Relaxed surfaces of N3Hf4P2 (R-3m)

Miller indices refer to the conventional cell with roughly a = 3.3 Å, c = 40.5 Å. A slab's termination, or an adsorbate's site, needn't be the most stable one. Unless it was free, the lattice is the bulk crystal's, which may come from another functional.

A (0001) slab (4 Hf, 3 N and 2 P atoms), relaxed in r2SCAN:
9
Lattice="3.3103 0 0 -1.6552 2.8668 0 0 0 25.9419" pbc="T T F"
P 0 0 7.337
Hf 1.655 0.956 9.145
N 0 1.911 10.416
Hf 0 0 11.707
N 1.655 0.956 12.971
Hf 0 1.911 14.235
N 0 0 15.526
Hf 1.655 0.956 16.797
P 0 1.911 18.605

A (0 1 -1 11) slab (20 Hf, 15 N and 10 P atoms), relaxed in r2SCAN:
45
Lattice="3.3103 0 0 1.6552 16.7555 0 0 0 24.8412" pbc="T T F"
P 3.31 16.453 7.031
Hf 3.31 1.479 7.791
N 1.655 2.99 7.966
P 1.655 12.563 7.973
N 1.655 5.969 8.228
N 1.655 9.051 8.195
Hf 3.31 10.559 8.188
Hf 3.31 4.46 8.277
Hf 3.31 7.508 8.441
P 1.655 14.256 9.253
Hf 3.31 16.127 9.661
N 3.31 1.036 9.921
Hf 1.655 2.6 10.225
N 3.31 4.198 10.383
Hf 1.655 5.797 10.576
N 3.31 7.322 10.601
Hf 1.655 8.882 10.603
P 3.31 10.778 10.6
P 3.31 12.508 11.75
Hf 1.655 14.377 11.981
N 3.31 15.971 11.981
Hf 3.31 0.77 12.19
N 1.655 2.367 12.421
Hf 3.31 3.964 12.652
N 1.655 5.518 12.86
Hf 3.31 7.113 12.86
P 1.655 8.981 13.091
P 1.655 10.711 14.241
Hf 3.31 12.607 14.238
N 1.655 14.168 14.24
Hf 3.31 15.692 14.265
N 3.31 0.536 14.458
Hf 1.655 2.135 14.616
N 3.31 3.698 14.921
Hf 1.655 5.363 15.18
P 3.31 7.233 15.589
Hf 1.655 13.981 16.4
Hf 3.31 0.274 16.565
N 3.31 12.439 16.646
N 3.31 15.521 16.613
Hf 1.655 10.931 16.654
N 1.655 1.744 16.876
P 3.31 8.926 16.869
Hf 3.31 3.255 17.05
P 1.655 5.037 17.81

A (01-18) slab (20 Hf, 15 N and 10 P atoms), relaxed in r2SCAN:
45
Lattice="3.3103 0 0 0 15.1226 0 0 0 25.9886" pbc="T T F"
P 1.655 5.198 7.173
Hf 0 3.197 7.578
N 1.655 1.663 7.748
P 1.655 7.169 8.019
Hf 0 0.129 8.18
N 1.655 13.656 8.232
N 1.655 10.613 8.42
Hf 0 9.052 8.545
Hf 0 12.121 8.514
P 0 3.712 9.959
Hf 1.655 1.815 10.119
N 0 0.246 10.327
N 0 12.242 10.646
Hf 1.655 13.855 10.558
Hf 1.655 10.621 10.728
P 0 5.627 10.831
Hf 1.655 7.498 10.84
N 0 9.071 10.775
Hf 0 0.368 12.618
P 1.655 2.263 12.576
Hf 0 12.366 12.942
N 1.655 13.917 12.851
Hf 0 9.184 13.046
N 1.655 10.775 12.994
N 1.655 7.633 13.137
P 1.655 4.164 13.413
Hf 0 6.058 13.37
Hf 1.655 14.052 15.149
P 0 0.8 15.157
N 0 12.478 15.213
N 0 9.308 15.342
Hf 1.655 10.929 15.261
Hf 1.655 7.694 15.43
N 0 6.181 15.661
Hf 1.655 4.612 15.87
P 0 2.715 16.03
Hf 0 12.498 17.444
Hf 0 9.428 17.474
N 1.655 10.936 17.569
Hf 0 6.298 17.809
N 1.655 7.893 17.757
P 1.655 14.381 17.97
N 1.655 4.764 18.24
Hf 0 3.23 18.41
P 1.655 1.229 18.816

A (0001) slab (12 Hf, 9 N and 6 P atoms), relaxed in r2SCAN:
27
Lattice="5.7337 0 0 2.8668 4.9655 0 0 0 25.9419" pbc="T T F"
P 2.1 0.326 7.122
P 5.714 3.203 7.313
P 8.519 4.894 7.313
Hf 3.883 3.415 9.147
Hf 6.642 1.687 9.189
Hf 6.742 4.94 9.189
N 4.797 1.668 10.421
N 7.648 3.332 10.421
N 4.769 4.948 10.439
Hf 2.864 1.649 11.632
Hf 5.727 0.002 11.666
Hf 5.74 3.305 11.666
N 3.822 0.013 12.96
N 0.969 1.66 12.96
N 3.828 3.319 12.96
Hf 1.926 0.025 14.288
Hf 4.797 1.671 14.254
Hf 7.65 3.334 14.254
N 5.727 0.005 15.499
N 2.888 1.691 15.482
N 5.742 3.306 15.499
Hf 6.649 1.699 16.731
Hf 6.749 4.952 16.731
Hf 3.774 3.224 16.773
P 4.872 1.745 18.607
P 7.677 3.436 18.607
P 2.69 1.347 18.798
